Relaxed point defects in Zn2Sn2As3N (C2)

Each is one defect in a periodic cell, named by the atoms that it adds and removes. Nearby atoms may have rearranged, and its site needn't be the most stable one. Unless it was free, the lattice is the bulk crystal's, which may come from another functional.

One N vacancy (As18N5Sn12Zn12, charge +1), relaxed in r2SCAN:
47
Lattice="-3.7021 8.4308 -4.9865 3.7021 8.4308 4.9865 4.9516 0 -9.9917" pbc="T T T"
As 2.476 6.724 -11.108
As 2.37 12.429 -11.124
Zn 0.683 8.093 -10.435
Zn 3.178 11.303 -9.094
Zn 3.198 5.592 -9.028
As 1.362 9.679 -8.816
Sn 5.394 8.046 -8.077
Sn 5.262 2.305 -7.97
Sn 5.413 13.621 -8.045
N 3.713 6.843 -7.494
N 3.714 12.443 -7.491
Sn 2.174 2.296 -7.014
Sn 2.032 8.045 -6.911
Sn 2.015 13.621 -6.935
As 6.065 9.675 -6.168
As -0.088 6.831 -6.062
As -0.114 12.434 -6.073
Zn 4.223 5.591 -5.958
Zn -1.89 8.493 -5.947
Zn 4.249 11.302 -5.889
As 2.399 4.08 -5.072
As 2.499 9.74 -4.948
As 2.392 15.29 -4.933
Zn 6.738 8.064 -4.577
Zn 0.691 11.243 -4.057
Zn 0.684 5.66 -4.047
As 4.942 6.717 -3.874
As -1.187 9.663 -3.922
As 5.062 12.421 -3.856
Sn 2.914 2.466 -3.059
Sn 2.943 8.071 -2.969
Sn 2.956 13.618 -2.967
N 1.238 1.246 -2.497
N 1.236 6.856 -2.496
N 1.241 12.426 -2.498
Sn -0.47 8.069 -2.023
Sn -0.473 13.619 -2.031
Sn -0.439 2.463 -1.931
As 3.665 9.664 -1.069
Zn 1.79 5.659 -0.948
Zn 1.79 11.245 -0.937
As 0.091 15.284 -0.062
As -0.022 9.742 -0.048
As 0.073 4.081 0.079
Zn 4.365 8.492 0.954
As 2.561 6.831 1.066
As 2.59 12.432 1.084

One N vacancy (As18N5Sn12Zn12, charge -1), relaxed in r2SCAN:
47
Lattice="-3.7021 8.4308 -4.9865 3.7021 8.4308 4.9865 4.9516 0 -9.9917" pbc="T T T"
Sn 1.735 10.495 -12.785
As 2.436 12.418 -11.103
As 2.507 6.717 -11.046
Zn 0.784 8.414 -10.861
As 4.89 9.722 -10.001
As 4.936 15.471 -9.928
As 5.054 3.941 -9.787
Zn 3.235 5.492 -9
Zn 3.155 11.311 -9.04
As 1.37 9.65 -8.85
Sn 5.392 8.021 -8.045
Sn 5.419 13.688 -8.042
N 3.713 6.792 -7.492
N 3.714 12.499 -7.493
Sn 2.036 8.022 -6.94
Sn 2.009 13.688 -6.944
As -0.087 6.814 -6.072
As 6.057 9.651 -6.137
As -0.079 12.406 -6.097
Zn 4.191 5.491 -5.986
Zn -1.864 8.515 -5.902
Zn 4.273 11.312 -5.946
As 2.372 3.941 -5.199
As 2.493 15.472 -5.058
As 2.539 9.723 -4.984
Zn 0.704 5.564 -4.073
Zn 6.642 8.409 -4.13
Zn 0.763 11.301 -4.028
As 4.919 6.716 -3.939
As -0.996 9.665 -3.891
As 4.991 12.418 -3.882
Sn 2.917 2.437 -3.104
Sn 2.948 13.729 -3.069
Sn 2.896 8.012 -2.994
N 1.239 1.228 -2.496
N 1.238 6.736 -2.497
N 1.238 12.552 -2.497
Sn 5.693 10.495 -2.2
Sn -0.42 8.012 -2
Sn -0.44 2.437 -1.891
Sn -0.472 13.729 -1.926
As 3.472 9.663 -1.102
Zn 1.713 11.3 -0.966
Zn 1.77 5.564 -0.919
Zn 4.341 8.515 0.908
As 2.563 6.815 1.077
As 2.554 12.406 1.103

One As vacancy (As17N6Sn12Zn12, charge +1), loosely relaxed in r2SCAN:
47
Lattice="-3.7021 8.4308 -4.9865 3.7021 8.4308 4.9865 4.9516 0 -9.9917" pbc="T T T"
As 2.39 6.815 -11.08
Zn 0.556 8.432 -10.987
As 4.948 4.132 -9.986
Zn 3.15 5.621 -9.087
As 1.367 9.673 -9.001
Zn 3.349 11.08 -8.857
Sn 5.458 7.987 -8.003
Sn 5.474 13.641 -8.022
Sn 5.444 2.707 -7.753
N 3.73 1.27 -7.472
N 3.719 6.804 -7.516
N 3.758 12.444 -7.483
Sn 1.974 2.36 -7
Sn 2.01 8.057 -7.029
Sn 2.022 13.622 -6.979
As -0.11 6.851 -6.107
As 6.118 9.609 -6.076
As -0.116 12.447 -6.098
Zn 4.094 5.635 -5.929
Zn -1.913 8.492 -5.941
Zn 4.293 11.244 -5.903
As 2.439 4.068 -5.052
As 2.465 9.711 -5.031
As 2.469 15.33 -5.014
Zn 0.653 5.661 -4.078
Zn 7.011 8.479 -4.056
Zn 0.657 11.198 -4.081
As 5.152 6.739 -4.015
As -1.295 9.684 -3.859
As 5.007 12.439 -3.895
Sn 2.953 2.429 -3.05
Sn 2.973 7.971 -3.123
Sn 2.871 13.648 -3.022
N 1.25 1.205 -2.535
N 1.231 6.855 -2.543
N 1.206 12.383 -2.503
Sn -0.48 8.068 -2.011
Sn -0.438 2.414 -1.949
Sn -0.623 13.394 -1.864
As 3.62 9.487 -1.107
Zn 1.725 5.661 -0.967
Zn 1.885 11.202 -1.012
As 0.097 9.702 -0.013
As -0.002 15.264 -0.018
Zn 4.382 8.364 0.97
As 2.571 6.669 1.15
As 2.609 12.391 1.056

One As vacancy (As17N6Sn12Zn12, charge -1), loosely relaxed in r2SCAN:
47
Lattice="-3.7021 8.4308 -4.9865 3.7021 8.4308 4.9865 4.9516 0 -9.9917" pbc="T T T"
As 2.404 6.82 -11.096
Zn 0.544 8.425 -10.998
Zn 3.231 5.594 -9.13
As 1.37 9.689 -9.002
Zn 3.353 11.14 -8.962
Sn 5.454 13.703 -8.075
Sn 5.489 7.963 -8.008
Sn 5.305 2.763 -7.617
N 3.662 1.218 -7.51
N 3.73 6.792 -7.531
N 3.767 12.467 -7.528
Sn 1.94 2.33 -7.01
Sn 2.028 8.045 -7.047
Sn 2.026 13.628 -7.012
As -0.098 6.886 -6.098
As 6.101 9.631 -6.107
As -0.096 12.457 -6.117
Zn 4.099 5.546 -5.977
Zn 4.289 11.274 -5.927
Zn -1.944 8.532 -5.84
As 2.459 9.724 -5.053
As 2.402 4.044 -5.042
As 2.48 15.328 -5.025
Zn 0.653 5.646 -4.074
As 5.127 6.723 -4.055
Zn 6.965 8.462 -4.101
Zn 0.662 11.25 -4.059
As 5.041 12.451 -3.899
As -1.308 9.815 -3.802
Sn 2.97 7.967 -3.149
Sn 2.935 2.406 -3.042
Sn 2.911 13.663 -3.022
N 1.238 1.197 -2.516
N 1.231 6.859 -2.539
N 1.307 12.394 -2.513
Sn -0.481 8.1 -2.039
Sn -0.438 2.439 -1.95
Sn -0.604 13.216 -1.7
As 3.608 9.455 -1.108
Zn 1.892 11.188 -1.004
Zn 1.758 5.705 -0.924
As 0.006 15.319 -0.063
As 0.08 4.093 0.004
As 0.096 9.677 0.004
Zn 4.351 8.316 1.009
As 2.574 12.401 1.052
As 2.582 6.595 1.262

One Zn vacancy (As18N6Sn12Zn11, charge -2), loosely relaxed in r2SCAN:
47
Lattice="-3.7021 8.4308 -4.9865 3.7021 8.4308 4.9865 4.9516 0 -9.9917" pbc="T T T"
As 2.372 12.407 -11.062
As 2.147 7.002 -11.023
As 4.917 9.68 -10.012
Zn 3.108 5.699 -9.146
As 1.322 9.465 -9.036
Zn 3.094 11.186 -8.992
Sn 5.443 8.011 -8.062
Sn 5.381 2.42 -8.042
Sn 5.424 13.672 -7.918
N 3.665 1.346 -7.682
N 3.729 6.826 -7.511
N 3.704 12.429 -7.483
Sn 2.04 2.414 -6.999
Sn 2.02 8.054 -6.993
Sn 2.044 13.67 -6.89
As -0.062 6.786 -6.066
As 6.104 9.595 -6.127
As -0.07 12.406 -6.088
Zn 4.264 5.631 -5.944
Zn -1.888 8.432 -5.917
Zn 4.286 11.24 -5.921
As 2.487 4.077 -4.988
As 2.492 9.697 -4.979
As 2.671 15.345 -4.956
Zn 6.883 8.442 -4.061
Zn 0.696 5.6 -4.039
Zn 0.675 11.22 -4.043
As 5.06 6.797 -3.887
As -1.154 9.611 -3.883
As 5.011 12.445 -3.898
Sn 3.035 2.353 -3.051
Sn 2.943 8.021 -3.003
Sn 2.891 13.629 -3.018
N 1.277 1.202 -2.5
N 1.243 6.818 -2.491
N 1.21 12.401 -2.458
Sn -0.429 2.4 -1.974
Sn -0.545 7.941 -1.953
Sn -0.476 13.627 -1.933
As 3.639 9.62 -1.078
Zn 1.801 5.603 -0.947
Zn 1.761 11.196 -0.907
As -0.002 4.132 -0.03
As 0.022 15.307 0.024
Zn 4.504 8.401 0.911
As 2.631 6.787 1.081
As 2.545 12.419 1.101

One Sn vacancy (As18N6Sn11Zn12, charge -4), relaxed in r2SCAN:
47
Lattice="-3.7021 8.4308 -4.9865 3.7021 8.4308 4.9865 4.9516 0 -9.9917" pbc="T T T"
As 2.367 12.198 -11.358
As 2.464 6.812 -11.064
Zn 0.625 8.449 -10.968
As 4.839 9.681 -10.022
Zn 3.121 11.402 -9.17
Zn 3.351 5.531 -9.11
As 1.381 9.633 -8.903
Sn 5.456 8.035 -8.058
Sn 5.434 13.677 -8.011
N 3.774 6.793 -7.511
N 3.732 12.465 -7.498
N 3.495 0.985 -7.413
Sn 2.038 2.301 -6.973
Sn 2.063 7.99 -6.991
Sn 2.022 13.668 -6.964
As -0.101 6.852 -6.095
As 6.146 9.63 -6.111
As -0.075 12.462 -6.08
Zn 4.412 5.497 -6.002
Zn 4.29 11.245 -5.925
Zn -1.823 8.639 -5.771
As 2.479 4.063 -5.03
As 2.451 9.728 -5.029
As 2.494 15.319 -4.951
Zn 0.687 5.607 -4.095
As 5.019 6.753 -3.961
Zn 6.869 8.414 -4.045
Zn 0.517 11.167 -4.018
As 5.072 12.434 -3.877
As -1.523 9.887 -3.707
Sn 2.957 8.021 -3.054
Sn 2.964 2.417 -3.029
Sn 2.892 13.599 -3
N 1.26 6.82 -2.551
N 1.247 1.245 -2.485
N 1.184 12.414 -2.477
Sn -0.488 8.112 -2.167
Sn -0.386 2.525 -1.852
Sn -0.547 13.612 -1.888
As 3.548 9.626 -1.097
Zn 1.667 5.624 -0.959
Zn 1.684 11.193 -0.918
As 0.073 15.373 0.009
As 0.263 3.985 0.205
Zn 4.378 8.478 0.957
As 2.611 6.786 1.1
As 2.547 12.396 1.084

One Sn vacancy (As18N6Sn11Zn12, charge -2), loosely relaxed in r2SCAN:
47
Lattice="-3.7021 8.4308 -4.9865 3.7021 8.4308 4.9865 4.9516 0 -9.9917" pbc="T T T"
As 2.471 12.248 -11.323
As 2.591 6.857 -11.088
Zn 0.653 8.391 -10.963
As 4.869 9.626 -10.036
As 5.022 15.396 -9.89
Zn 3.246 5.591 -9.063
Zn 3.233 11.257 -9.115
As 1.385 9.606 -8.922
Sn 5.447 8.029 -8.058
Sn 5.508 13.654 -7.931
N 3.761 6.799 -7.479
N 3.76 12.448 -7.523
N 3.512 0.974 -7.378
Sn 2.022 2.264 -6.968
Sn 2.065 8.028 -6.976
Sn 2.06 13.655 -6.969
As -0.029 6.771 -6.072
Zn -1.941 8.252 -6.143
As 6.083 9.586 -6.063
As -0.022 12.407 -6.096
Zn 4.29 5.454 -6.03
Zn 4.217 11.225 -5.917
As 2.477 4.011 -5.041
As 2.344 9.733 -4.964
As 2.531 15.293 -4.948
Zn 0.758 5.556 -4.033
As 5.097 6.685 -4.028
Zn 6.863 8.42 -4.009
Zn 0.325 11.278 -3.896
As 5.077 12.387 -3.89
As -2.166 10.925 -3.433
Sn 3.012 7.967 -3.1
Sn 2.987 2.386 -3.038
Sn 2.924 13.564 -3.016
N 1.34 6.786 -2.552
N 1.254 1.193 -2.497
Sn -0.394 8.211 -2.397
N 1.205 12.439 -2.408
Sn -0.428 2.401 -1.868
Sn -0.445 13.718 -1.86
As 3.531 9.589 -1.137
Zn 1.831 5.634 -0.998
Zn 1.688 11.178 -0.871
As 0.231 4.065 0.074
Zn 4.402 8.446 0.864
As 2.62 6.789 1.106
As 2.614 12.371 1.121

One Sn vacancy (As18N6Sn11Zn12, charge -3, atomic moments summing to 0.6 μB), loosely relaxed in r2SCAN:
47
Lattice="-3.7021 8.4308 -4.9865 3.7021 8.4308 4.9865 4.9516 0 -9.9917" pbc="T T T"
As 2.427 12.107 -11.412
As 2.461 6.8 -11.064
Zn 0.621 8.442 -10.975
As 4.891 9.668 -9.965
Zn 3.156 11.348 -9.154
Zn 3.339 5.533 -9.103
As 1.372 9.623 -8.909
Sn 5.46 8.023 -8.019
Sn 5.448 13.675 -8.015
N 3.768 6.776 -7.496
N 3.735 12.469 -7.519
N 3.506 0.994 -7.424
Sn 2.026 2.291 -6.98
Sn 2.063 8 -6.989
Sn 2.037 13.679 -6.966
As -0.108 6.888 -6.057
As 6.116 9.644 -6.089
As -0.078 12.486 -6.092
Zn 4.339 5.41 -6.046
Zn 4.266 11.271 -5.923
Zn -1.917 8.617 -5.763
As 2.457 4.036 -5.029
As 2.452 9.718 -5.006
As 2.503 15.335 -4.949
Zn 0.686 5.621 -4.078
Zn 6.841 8.423 -4.051
As 5.049 6.703 -4.033
Zn 0.583 11.218 -4.036
As 5.064 12.439 -3.866
As -1.509 10.019 -3.69
Sn 2.971 7.994 -3.073
Sn 2.965 2.409 -3.013
Sn 2.911 13.639 -2.994
N 1.237 1.249 -2.466
N 1.235 6.859 -2.548
N 1.226 12.421 -2.474
Sn -0.497 8.153 -2.115
Sn -0.407 2.518 -1.855
Sn -0.509 13.604 -1.923
As 3.546 9.591 -1.108
Zn 1.654 5.652 -0.961
Zn 1.711 11.187 -0.923
As 0.016 15.346 0.005
As 0.243 3.989 0.172
Zn 4.388 8.479 0.967
As 2.616 6.803 1.101
As 2.57 12.398 1.076

One Sn vacancy (As18N6Sn11Zn12, charge -1, atomic moments summing to 0.6 μB), loosely relaxed in r2SCAN:
47
Lattice="-3.7021 8.4308 -4.9865 3.7021 8.4308 4.9865 4.9516 0 -9.9917" pbc="T T T"
As 2.454 12.288 -11.307
As 2.6 6.894 -11.121
Zn 0.646 8.384 -10.947
As 4.908 9.65 -10.033
Zn 3.236 5.633 -9.07
Zn 3.241 11.256 -9.113
As 1.381 9.615 -8.92
Sn 5.449 8.03 -8.057
Sn 5.503 13.656 -7.939
N 3.76 6.812 -7.478
N 3.762 12.44 -7.519
N 3.515 0.952 -7.4
Sn 2.052 2.328 -6.991
Sn 2.053 8.023 -6.978
Sn 2.049 13.603 -6.921
Zn -1.942 8.234 -6.179
As -0.038 6.758 -6.067
As 6.082 9.578 -6.057
Zn 4.289 5.489 -6.023
As -0.072 12.372 -6.028
Zn 4.23 11.212 -5.928
As 2.498 4.032 -5.036
As 2.366 9.726 -4.973
As 2.525 15.283 -4.95
Zn 0.765 5.566 -4.027
As 5.104 6.651 -3.975
Zn 6.862 8.389 -4.033
Zn 0.345 11.143 -3.875
As 5.087 12.411 -3.924
As -2.365 10.931 -3.394
Sn 3.035 7.979 -3.097
Sn 2.985 2.394 -3.031
Sn 2.928 13.543 -3.013
N 1.355 6.808 -2.557
N 1.259 1.197 -2.504
Sn -0.346 8.25 -2.383
N 1.194 12.389 -2.438
Sn -0.429 2.392 -1.874
Sn -0.431 13.706 -1.897
As 3.595 9.601 -1.145
Zn 1.819 5.653 -0.993
Zn 1.726 11.19 -0.865
As 0.178 4.087 0.064
As 0.067 15.38 0.079
Zn 4.408 8.455 0.865
As 2.623 6.801 1.09
As 2.624 12.38 1.13

One interstitial N atom (As18N7Sn12Zn12, charge +1), loosely relaxed in r2SCAN:
49
Lattice="-3.7021 8.4308 -4.9865 3.7021 8.4308 4.9865 4.9516 0 -9.9917" pbc="T T T"
As 2.265 12.366 -11.204
As 2.478 6.679 -11.015
Zn 0.528 8.282 -10.88
N 4.923 3.043 -9.99
As 4.921 4.848 -9.989
As 4.921 9.721 -9.985
As 4.928 15.256 -9.987
Zn 3.097 11.242 -9.122
As 1.327 9.561 -8.927
Zn 3.03 5.698 -8.723
Sn 5.324 2.182 -8.077
Sn 5.37 8.033 -8.007
Sn 5.427 13.583 -8.016
N 3.656 1.034 -7.452
N 3.679 12.418 -7.543
N 3.649 6.957 -7.333
Sn 1.951 13.566 -6.969
Sn 1.996 2.305 -6.922
Sn 1.944 8.121 -6.877
As -0.079 6.731 -6.077
As -0.194 12.353 -6.091
As 6.062 9.552 -6.049
Zn 4.276 11.236 -6.004
Zn 4.211 5.611 -5.915
Zn -1.911 8.295 -5.944
As 2.459 4.019 -4.995
As 2.455 9.851 -4.994
As 2.454 15.218 -4.987
Zn 0.712 5.61 -4.062
Zn 6.821 8.306 -4.048
Zn 0.63 11.239 -3.999
As 4.994 6.736 -3.903
As -1.155 9.551 -3.948
As 5.095 12.34 -3.896
Sn 2.914 2.313 -3.06
Sn 2.968 8.122 -3.102
Sn 2.958 13.563 -3.008
N 1.263 6.957 -2.647
N 1.259 1.04 -2.529
N 1.225 12.416 -2.451
Sn -0.46 8.039 -1.982
Sn -0.516 13.585 -1.975
Sn -0.413 2.185 -1.914
Zn 1.877 5.72 -1.231
As 3.579 9.57 -1.06
Zn 1.789 11.236 -0.868
Zn 4.384 8.301 0.894
As 2.453 6.696 1.038
As 2.648 12.361 1.207

One interstitial N atom (As18N7Sn12Zn12, charge +3), loosely relaxed in r2SCAN:
49
Lattice="-3.7021 8.4308 -4.9865 3.7021 8.4308 4.9865 4.9516 0 -9.9917" pbc="T T T"
As 2.55 6.649 -11.099
As 2.415 12.525 -11.025
Zn 0.734 7.874 -10.281
As 4.946 9.762 -9.969
Zn 3.203 11.259 -9.057
Zn 3.234 5.628 -8.983
As 1.348 9.68 -8.873
Sn 5.96 2.752 -8.174
Sn 5.422 8.067 -8.035
Sn 5.422 13.595 -8.041
N 3.69 0.239 -7.49
N 3.702 1.371 -7.475
N 3.715 6.889 -7.495
N 3.713 12.44 -7.492
Sn 2.007 8.069 -6.956
Sn 2.005 13.6 -6.948
Sn 1.462 2.763 -6.81
As -0.067 6.827 -6.076
As 6.08 9.682 -6.119
As -0.115 12.43 -6.089
Zn 4.196 5.625 -6.01
Zn -1.863 8.461 -6.005
Zn 4.222 11.255 -5.928
As 2.477 9.76 -5.015
As 2.31 15.297 -4.963
As 2.412 4.198 -4.938
Zn 6.701 7.881 -4.705
Zn 0.733 11.29 -4.075
Zn 0.63 5.71 -3.998
As -0.98 9.529 -3.974
As 5.015 12.525 -3.963
As 4.882 6.65 -3.895
Sn 2.917 8.077 -3.079
Sn 2.919 2.43 -3.044
Sn 2.894 13.69 -3.001
N 1.238 1.236 -2.5
N 1.237 6.904 -2.499
N 1.237 12.445 -2.498
Sn -0.442 2.431 -1.954
Sn -0.418 13.692 -1.995
Sn -0.44 8.082 -1.92
Zn 1.841 5.706 -1.004
As 3.458 9.527 -1.028
Zn 1.74 11.283 -0.926
As 0.063 4.194 -0.054
As 0.168 15.297 -0.033
Zn 4.338 8.461 1.006
As 2.542 6.823 1.074
As 2.591 12.428 1.089

One interstitial N atom (As18N7Sn12Zn12, charge -1), loosely relaxed in r2SCAN:
49
Lattice="-3.7021 8.4308 -4.9865 3.7021 8.4308 4.9865 4.9516 0 -9.9917" pbc="T T T"
As 2.482 6.859 -11.175
Zn 0.638 8.565 -11.02
As 2.257 12.399 -11.028
As 4.884 4.156 -9.954
As 4.971 9.649 -9.96
Zn 3.102 5.716 -9.063
Zn 3.164 11.118 -9.139
As 1.275 9.569 -8.853
Sn 5.455 13.598 -8.061
Sn 5.43 2.445 -8.046
Sn 5.359 8.007 -7.946
N 3.764 1.248 -7.561
N 3.763 12.333 -7.644
N 3.632 6.836 -7.46
Sn 1.983 2.545 -7.261
Sn 2.073 13.541 -7.15
Sn 1.961 8.037 -6.878
As 6.061 9.651 -6.03
As -0.017 12.469 -6.044
Zn 4.134 5.609 -5.91
Zn 4.231 11.286 -5.948
As -0.089 6.868 -5.832
Zn -1.913 8.502 -5.841
As 3.13 15.016 -5.293
As 2.398 4.06 -5.021
As 2.523 9.721 -4.899
As 4.588 13.044 -4.242
As 5.051 6.797 -3.977
Zn 6.897 8.417 -4.045
Zn 0.754 11.285 -4.001
Zn 0.792 5.605 -3.938
As -1.093 9.693 -3.873
N 1.887 15.15 -3.948
Sn 2.917 2.469 -3.001
Sn 3.044 8.026 -2.916
Sn 2.646 13.743 -2.636
N 1.24 1.275 -2.384
N 1.334 6.828 -2.427
N 1.118 12.334 -2.289
Sn -0.366 8.04 -2
Sn -0.485 2.43 -1.911
Sn -0.59 13.586 -1.889
As 3.827 9.554 -0.993
Zn 1.795 5.629 -0.848
Zn 1.862 11.077 -0.83
As 0.008 15.319 0.004
Zn 4.5 8.343 1.138
As 2.635 12.41 1.103
As 2.511 6.812 1.184

One interstitial N atom (As18N7Sn12Zn12, charge -3), loosely relaxed in r2SCAN:
49
Lattice="-3.7021 8.4308 -4.9865 3.7021 8.4308 4.9865 4.9516 0 -9.9917" pbc="T T T"
As 2.443 6.735 -10.963
Zn 0.615 8.393 -10.961
As 2.59 12.388 -10.972
As 4.978 15.368 -9.933
Zn 3.247 11.191 -9.014
Zn 3.21 5.352 -8.894
As 1.324 9.625 -8.898
Sn 5.23 2.621 -7.997
Sn 5.416 8.011 -8.002
Sn 5.419 13.646 -7.978
N 3.712 1.114 -7.495
N 3.712 3.983 -7.497
N 3.713 6.882 -7.495
N 3.713 12.45 -7.495
Sn 2.195 2.622 -6.994
Sn 2.01 8.01 -6.987
Sn 2.008 13.646 -7.01
Zn 4.215 5.354 -6.102
As -0.087 6.765 -6.097
As 6.103 9.625 -6.093
Zn 4.179 11.191 -5.976
As -0.048 12.425 -6.043
Zn -1.88 8.427 -5.857
As 2.449 15.368 -5.054
As 2.407 9.704 -5.02
As 2.359 4.069 -4.733
Zn 0.652 5.638 -3.971
As 4.982 6.733 -4.026
Zn 6.81 8.392 -4.029
Zn 0.64 11.236 -4.012
As 4.832 12.388 -4.018
As -1.242 9.687 -3.848
Sn 2.885 13.666 -3.105
Sn 2.974 8.066 -3.035
Sn 2.904 2.354 -2.939
N 1.237 1.076 -2.499
N 1.237 6.912 -2.499
N 1.236 12.459 -2.499
Sn -0.43 2.355 -2.059
Sn -0.5 8.066 -1.964
Sn -0.412 13.667 -1.892
As 3.716 9.688 -1.152
Zn 1.823 5.639 -1.028
Zn 1.835 11.237 -0.985
As 0.119 4.069 -0.265
As 0.069 9.704 0.022
Zn 4.353 8.428 0.858
As 2.522 12.425 1.045
As 2.561 6.766 1.1

One interstitial N atom (As18N7Sn12Zn12, charge +2, atomic moments summing to 0.7 μB), loosely relaxed in r2SCAN:
49
Lattice="-3.7021 8.4308 -4.9865 3.7021 8.4308 4.9865 4.9516 0 -9.9917" pbc="T T T"
As 2.51 6.675 -11.104
As 2.417 12.497 -11.038
Zn 0.666 7.979 -10.443
As 4.943 9.743 -9.983
Zn 3.196 11.244 -9.059
Zn 3.19 5.628 -8.998
As 1.348 9.645 -8.88
Sn 5.771 2.705 -8.167
Sn 5.416 8.042 -8.045
Sn 5.418 13.599 -8.045
N 3.709 0.379 -7.501
N 3.719 1.557 -7.491
N 3.712 6.86 -7.495
N 3.713 12.438 -7.495
Sn 2.009 8.042 -6.946
Sn 2.006 13.599 -6.945
Sn 1.662 2.704 -6.82
As -0.07 6.806 -6.069
As 6.079 9.642 -6.111
As -0.104 12.428 -6.072
Zn 4.237 5.628 -5.991
Zn -1.86 8.454 -5.985
Zn 4.235 11.245 -5.931
As 2.487 9.746 -5.008
As 2.319 15.286 -4.951
As 2.46 4.204 -4.905
Zn 6.753 7.975 -4.546
Zn 0.732 11.258 -4.063
Zn 0.657 5.677 -4.002
As -1.049 9.576 -3.953
As 5.011 12.496 -3.95
As 4.909 6.672 -3.884
Sn 2.929 8.071 -3.05
Sn 2.934 2.415 -3.02
Sn 2.907 13.671 -3.004
N 1.237 1.224 -2.498
N 1.236 6.895 -2.497
N 1.238 12.439 -2.498
Sn -0.46 2.414 -1.976
Sn -0.431 13.672 -1.992
Sn -0.458 8.07 -1.945
Zn 1.816 5.676 -0.994
As 3.527 9.578 -1.043
Zn 1.745 11.258 -0.932
As 0.015 4.201 -0.091
As 0.152 15.287 -0.045
Zn 4.334 8.455 0.99
As 2.545 6.807 1.072
As 2.577 12.429 1.077

One interstitial N atom (As18N7Sn12Zn12, charge -2, atomic moments summing to 0.6 μB), loosely relaxed in r2SCAN:
49
Lattice="-3.7021 8.4308 -4.9865 3.7021 8.4308 4.9865 4.9516 0 -9.9917" pbc="T T T"
As 2.445 6.726 -10.961
Zn 0.59 8.375 -10.958
As 2.573 12.375 -10.977
As 4.988 15.349 -9.932
Zn 3.232 11.179 -9.001
Zn 3.218 5.37 -8.904
As 1.323 9.615 -8.919
Sn 5.257 2.586 -7.983
Sn 5.418 8.019 -7.999
Sn 5.429 13.639 -7.97
N 3.712 1.112 -7.495
N 3.713 3.986 -7.496
N 3.713 6.884 -7.494
N 3.713 12.448 -7.495
Sn 2.168 2.587 -7.007
Sn 2.008 8.019 -6.99
Sn 1.998 13.639 -7.02
Zn 4.209 5.37 -6.089
As -0.094 6.786 -6.097
As 6.104 9.615 -6.07
As -0.071 12.429 -6.054
Zn 4.194 11.179 -5.989
Zn -1.896 8.436 -5.868
As 2.438 15.349 -5.057
As 2.404 9.717 -5.021
As 2.338 4.071 -4.784
Zn 0.652 5.671 -3.984
As 4.98 6.725 -4.029
Zn 6.834 8.374 -4.031
Zn 0.632 11.241 -4.013
As 4.853 12.376 -4.014
As -1.228 9.667 -3.845
Sn 2.895 13.671 -3.086
Sn 2.922 2.359 -2.959
Sn 2.974 8.064 -3.049
N 1.237 1.115 -2.499
N 1.237 6.917 -2.499
N 1.237 12.459 -2.498
Sn -0.447 2.36 -2.04
Sn -0.499 8.064 -1.949
Sn -0.421 13.672 -1.913
As 3.703 9.667 -1.154
Zn 1.823 5.672 -1.015
Zn 1.842 11.241 -0.984
As 0.138 4.07 -0.214
As 0.07 9.716 0.023
Zn 4.369 8.437 0.87
As 2.566 6.787 1.098
As 2.546 12.429 1.056

One interstitial As atom (As19N6Sn12Zn12, charge +1), loosely relaxed in r2SCAN:
49
Lattice="-3.7021 8.4308 -4.9865 3.7021 8.4308 4.9865 4.9516 0 -9.9917" pbc="T T T"
As 2.383 6.818 -11.056
As 2.38 12.464 -11.106
Zn 0.573 8.455 -10.843
As 4.95 9.708 -9.986
As 4.943 15.597 -9.998
Zn 3.278 5.513 -9.19
Zn 3.201 11.314 -9.164
As 1.406 9.659 -8.86
Sn 5.509 13.858 -8.16
Sn 5.434 7.976 -8.082
Sn 5.439 2.342 -7.972
N 3.818 12.665 -7.776
N 3.774 6.681 -7.6
N 3.705 1.222 -7.403
Sn 2.082 7.856 -7.119
Sn 2.078 13.628 -6.953
Sn 2.013 2.399 -6.852
Zn 4.537 11.33 -6.545
As -0.062 6.808 -6.06
As 6.05 9.565 -6.103
As -0.106 12.448 -6.056
Zn -1.846 8.495 -5.955
Zn 4.268 5.614 -5.938
As 2.502 15.335 -4.979
As 2.509 4.12 -4.949
As 2.037 9.12 -4.862
As 2.819 11.318 -4.868
Zn 0.716 5.61 -4.02
As 5.047 6.789 -3.883
Zn 6.802 8.477 -3.936
As -1.046 9.633 -3.871
As 5.007 12.297 -3.884
Zn 0.474 11.536 -3.815
Sn 2.969 2.411 -2.991
Sn 2.917 13.68 -2.967
Sn 2.965 7.85 -2.808
N 1.253 1.226 -2.513
N 1.2 6.735 -2.398
N 1.163 12.63 -2.293
Sn -0.476 2.378 -1.995
Sn -0.448 8.014 -1.932
Sn -0.516 13.827 -1.854
As 3.56 9.65 -1.045
Zn 1.718 5.537 -0.877
Zn 1.728 11.295 -0.884
As 0.02 3.971 0.012
Zn 4.418 8.447 0.928
As 2.596 6.804 1.06
As 2.586 12.454 1.089

One interstitial As atom (As19N6Sn12Zn12, charge +3), loosely relaxed in r2SCAN:
49
Lattice="-3.7021 8.4308 -4.9865 3.7021 8.4308 4.9865 4.9516 0 -9.9917" pbc="T T T"
As 2.459 6.772 -11.066
As 2.294 12.421 -11.135
Zn 0.632 8.343 -10.804
As 4.842 3.844 -10.103
Zn 3.115 11.269 -9.18
Zn 3.139 5.911 -8.915
As 1.414 9.574 -8.854
As 1.568 4.069 -8.451
Sn 5.383 2.281 -7.983
Sn 5.376 8.152 -8.017
Sn 5.421 13.541 -7.969
N 3.572 12.459 -7.583
N 3.749 1.072 -7.373
N 3.74 6.966 -7.371
Sn 1.873 13.641 -6.999
Sn 1.95 8.03 -6.875
Sn 2.094 2.223 -6.713
Zn 3.68 11.087 -6.227
As -0.057 6.666 -6.044
As -0.21 12.413 -6.012
Zn 4.223 5.628 -5.93
Zn -1.854 8.292 -5.941
As 6.389 9.453 -5.942
As 6.118 11.89 -5.605
As 2.52 15.246 -5.045
As 2.53 4.043 -4.879
As 2.357 9.696 -4.885
Zn 0.732 5.567 -3.976
Zn 0.578 11.28 -3.994
As 5.023 6.8 -3.941
As -1.163 9.568 -3.936
Zn 6.974 8.23 -3.848
Sn 2.879 13.619 -3.057
Sn 3.041 2.336 -2.986
Sn 2.982 8.014 -2.968
N 1.425 0.99 -2.59
N 1.243 6.854 -2.503
N 1.207 12.451 -2.487
Sn -0.249 2.151 -2.201
Sn -0.444 8.055 -1.965
Sn -0.517 13.631 -1.93
As 3.577 9.582 -1.026
Zn 1.768 5.729 -0.939
Zn 1.798 11.282 -0.948
As 0.004 9.79 -0.029
As 0.05 15.246 0.054
Zn 4.457 8.258 0.864
As 2.491 6.807 1.144
As 2.611 12.374 1.086
